Relaxed surfaces of PdSiSe (Pca21)

Miller indices refer to the conventional cell with roughly a = 5.9 Å, b = 5.9 Å, c = 5.9 Å. A slab's termination, or an adsorbate's site, needn't be the most stable one. Unless it was free, the lattice is the bulk crystal's, which may come from another functional.

A (010) slab (8 Pd, 8 Se and 8 Si atoms), relaxed in r2SCAN+rVV10:
24
Lattice="5.8789 0 0 0 5.9408 0 0 0 24.7282" pbc="T T F"
Se 5.23 0.581 6.995
Se 2.291 2.39 6.995
Pd 5.877 3.039 7.962
Pd 2.938 5.872 7.962
Si 3.568 3.582 8.513
Si 0.628 5.33 8.513
Si 3.623 0.66 10.092
Si 0.683 2.311 10.092
Pd 5.868 0.096 10.715
Pd 2.928 2.875 10.715
Se 5.253 3.657 11.497
Se 2.313 5.255 11.497
Se 5.253 0.686 13.231
Se 2.313 2.284 13.231
Pd 5.868 3.066 14.013
Pd 2.928 5.845 14.013
Si 3.623 3.63 14.637
Si 0.683 5.281 14.637
Si 3.568 0.611 16.215
Si 0.628 2.359 16.215
Pd 5.877 0.069 16.766
Pd 2.938 2.901 16.766
Se 5.23 3.551 17.733
Se 2.291 5.36 17.733

A (010) slab with CO added as an adsorbate (1 C, 1 O, 16 Pd, 16 Se and 16 Si atoms), relaxed in r2SCAN+rVV10 with the first 24 atoms held:
50
Lattice="5.8789 5.9408 0 -5.8789 5.9408 0 0 0 24.7282" pbc="T T F"
Se 2.291 2.39 5.745
Se -0.649 6.521 5.745
Se 5.23 6.521 5.745
Se 2.291 8.331 5.745
Pd -0.002 3.039 6.712
Pd -2.941 5.872 6.712
Pd 2.938 5.872 6.712
Pd -0.002 8.98 6.712
Si -2.311 3.582 7.263
Si -5.251 5.33 7.263
Si 0.628 5.33 7.263
Si -2.311 9.522 7.263
Si 0.683 2.311 8.842
Si -2.256 6.6 8.842
Si 3.623 6.6 8.842
Si 0.683 8.252 8.842
Pd -0.011 0.096 9.465
Pd -0.011 6.037 9.465
Pd -2.95 8.815 9.465
Pd 2.928 8.815 9.465
Se -0.626 3.657 10.247
Se -3.566 5.255 10.247
Se 2.313 5.255 10.247
Se -0.626 9.597 10.247
Se -0.633 0.69 11.972
Se -0.617 6.623 11.991
Se -3.565 8.221 11.976
Se 2.31 8.225 11.989
Pd -0.003 3.076 12.75
Pd -2.942 5.849 12.762
Pd 2.913 5.84 12.762
Pd -0.015 9.005 12.762
Si -2.245 3.635 13.377
Si -5.197 5.29 13.364
Si -2.26 9.577 13.368
Si 0.66 5.292 13.459
Si 0.644 2.348 14.926
Si 3.564 6.559 14.945
Si -2.342 6.574 14.972
Si 0.61 8.348 14.981
Pd -0.004 0.085 15.489
Pd 2.927 8.845 15.509
Pd -2.949 8.868 15.499
Pd -0.033 6.05 15.645
Se -0.681 9.617 16.442
Se -0.655 3.505 16.452
Se -3.617 5.345 16.467
Se 2.33 5.343 16.482
C -0.472 6.564 17.577
O -0.656 6.722 18.68

A (010) slab with CO added as an adsorbate (1 C, 1 O, 16 Pd, 16 Se and 16 Si atoms), relaxed in r2SCAN+rVV10 with the first 24 atoms held:
50
Lattice="5.8789 5.9408 0 -5.8789 5.9408 0 0 0 24.7282" pbc="T T F"
Se 2.291 2.39 5.745
Se -0.649 6.521 5.745
Se 5.23 6.521 5.745
Se 2.291 8.331 5.745
Pd -0.002 3.039 6.712
Pd -2.941 5.872 6.712
Pd 2.938 5.872 6.712
Pd -0.002 8.98 6.712
Si -2.311 3.582 7.263
Si -5.251 5.33 7.263
Si 0.628 5.33 7.263
Si -2.311 9.522 7.263
Si 0.683 2.311 8.842
Si -2.256 6.6 8.842
Si 3.623 6.6 8.842
Si 0.683 8.252 8.842
Pd -0.011 0.096 9.465
Pd -0.011 6.037 9.465
Pd -2.95 8.815 9.465
Pd 2.928 8.815 9.465
Se -0.626 3.657 10.247
Se -3.566 5.255 10.247
Se 2.313 5.255 10.247
Se -0.626 9.597 10.247
Se -0.627 0.687 11.982
Se -0.624 6.627 11.987
Se -3.565 8.224 11.983
Se 2.315 8.224 11.985
Pd -0.009 3.065 12.764
Pd -2.948 5.847 12.763
Pd 2.927 5.847 12.765
Pd -0.009 9.003 12.762
Si -2.254 3.632 13.385
Si -5.194 5.279 13.379
Si 0.681 5.28 13.397
Si -2.254 9.573 13.382
Si 0.636 2.346 14.961
Si -2.311 6.559 14.966
Si 3.571 6.554 14.965
Si 0.628 8.299 14.969
Pd -0.001 0.063 15.507
Pd -0.005 6.009 15.526
Pd -2.941 8.849 15.51
Pd 2.936 8.842 15.513
Se -0.65 3.544 16.465
Se -3.595 5.349 16.468
Se 2.292 5.348 16.47
Se -0.656 9.527 16.459
O -0.582 6.544 18.341
C -0.656 6.383 19.456

A (010) slab (16 Pd, 16 Se and 16 Si atoms), relaxed in HSE06+D4 with the first 24 atoms held:
48
Lattice="5.8789 5.9408 0 -5.8789 5.9408 0 0 0 24.7282" pbc="T T F"
Se 2.291 2.39 5.745
Se -0.649 6.521 5.745
Se 5.23 6.521 5.745
Se 2.291 8.331 5.745
Pd -0.002 3.039 6.712
Pd -2.941 5.872 6.712
Pd 2.938 5.872 6.712
Pd -0.002 8.98 6.712
Si -2.311 3.582 7.263
Si -5.251 5.33 7.263
Si 0.628 5.33 7.263
Si -2.311 9.522 7.263
Si 0.683 2.311 8.842
Si -2.256 6.6 8.842
Si 3.623 6.6 8.842
Si 0.683 8.252 8.842
Pd -0.011 0.096 9.465
Pd -0.011 6.037 9.465
Pd -2.95 8.815 9.465
Pd 2.928 8.815 9.465
Se -0.626 3.657 10.247
Se -3.566 5.255 10.247
Se 2.313 5.255 10.247
Se -0.626 9.597 10.247
Se -0.595 0.693 11.942
Se -0.595 6.634 11.942
Se -3.535 8.218 11.942
Se 2.344 8.218 11.942
Pd 0.031 3.056 12.677
Pd -2.909 5.855 12.677
Pd 2.97 5.855 12.677
Pd 0.031 8.997 12.677
Si -2.207 3.641 13.308
Si -5.147 5.27 13.308
Si 0.732 5.27 13.308
Si -2.207 9.582 13.308
Si 0.675 2.342 14.861
Si -2.265 6.569 14.861
Si 3.614 6.569 14.861
Si 0.675 8.283 14.861
Pd 0.033 0.055 15.422
Pd 0.033 5.996 15.422
Pd -2.906 8.856 15.422
Pd 2.972 8.856 15.422
Se -0.632 3.578 16.319
Se -3.572 5.333 16.319
Se 2.307 5.333 16.319
Se -0.632 9.519 16.319

A (010) slab with CO added as an adsorbate (1 C, 1 O, 16 Pd, 16 Se and 16 Si atoms), relaxed in HSE06+D4 with the first 24 atoms held:
50
Lattice="5.8789 5.9408 0 -5.8789 5.9408 0 0 0 24.7282" pbc="T T F"
Se 2.291 2.39 5.745
Se -0.649 6.521 5.745
Se 5.23 6.521 5.745
Se 2.291 8.331 5.745
Pd -0.002 3.039 6.712
Pd -2.941 5.872 6.712
Pd 2.938 5.872 6.712
Pd -0.002 8.98 6.712
Si -2.311 3.582 7.263
Si -5.251 5.33 7.263
Si 0.628 5.33 7.263
Si -2.311 9.522 7.263
Si 0.683 2.311 8.842
Si -2.256 6.6 8.842
Si 3.623 6.6 8.842
Si 0.683 8.252 8.842
Pd -0.011 0.096 9.465
Pd -0.011 6.037 9.465
Pd -2.95 8.815 9.465
Pd 2.928 8.815 9.465
Se -0.626 3.657 10.247
Se -3.566 5.255 10.247
Se 2.313 5.255 10.247
Se -0.626 9.597 10.247
Se -0.623 0.691 11.937
Se -0.608 6.631 11.949
Se -3.553 8.216 11.943
Se 2.32 8.219 11.955
Pd 0.017 3.061 12.668
Pd -2.922 5.858 12.679
Pd 2.93 5.851 12.684
Pd 0.004 8.993 12.683
Si -2.211 3.646 13.303
Si -5.166 5.276 13.293
Si -2.23 9.591 13.299
Si 0.681 5.28 13.387
Si 0.651 2.327 14.825
Si -2.334 6.586 14.868
Si 3.566 6.574 14.851
Si 0.618 8.323 14.883
Pd -0.01 0.074 15.403
Pd -2.955 8.872 15.412
Pd 2.923 8.856 15.419
Pd -0.032 6.035 15.549
Se -0.674 3.539 16.29
Se -3.633 5.317 16.313
Se 2.309 5.321 16.343
Se -0.702 9.62 16.295
C -0.469 6.572 17.463
O -0.653 6.735 18.559
